Relaxed point defects in SrNi3 (R-3m)

Each is one defect in a periodic cell, named by the atoms that it adds and removes. Nearby atoms may have rearranged, and its site needn't be the most stable one. Unless it was free, the lattice is the bulk crystal's, which may come from another functional.

One interstitial H atom (HNi9Sr3, net moment 3 μB), relaxed in r2SCAN with the lattice free:
13
Lattice="2.5658 4.4441 0 2.5658 -4.4441 0 0 11.8509 -8.2531" pbc="T T T"
Ni 2.565 13.332 -8.252
Ni 1.347 9.666 -6.349
Ni 3.784 9.666 -6.349
Ni 2.565 11.776 -6.349
H 2.565 4.444 -5.786
Sr 2.565 7.407 -4.792
Ni 2.565 1.481 -4.114
Sr 2.565 4.444 -3.412
Ni 2.565 0.029 -1.945
Ni 1.308 2.207 -1.945
Ni 3.823 2.207 -1.945
Ni 2.565 -1.482 -0.093
Sr 2.565 4.444 0
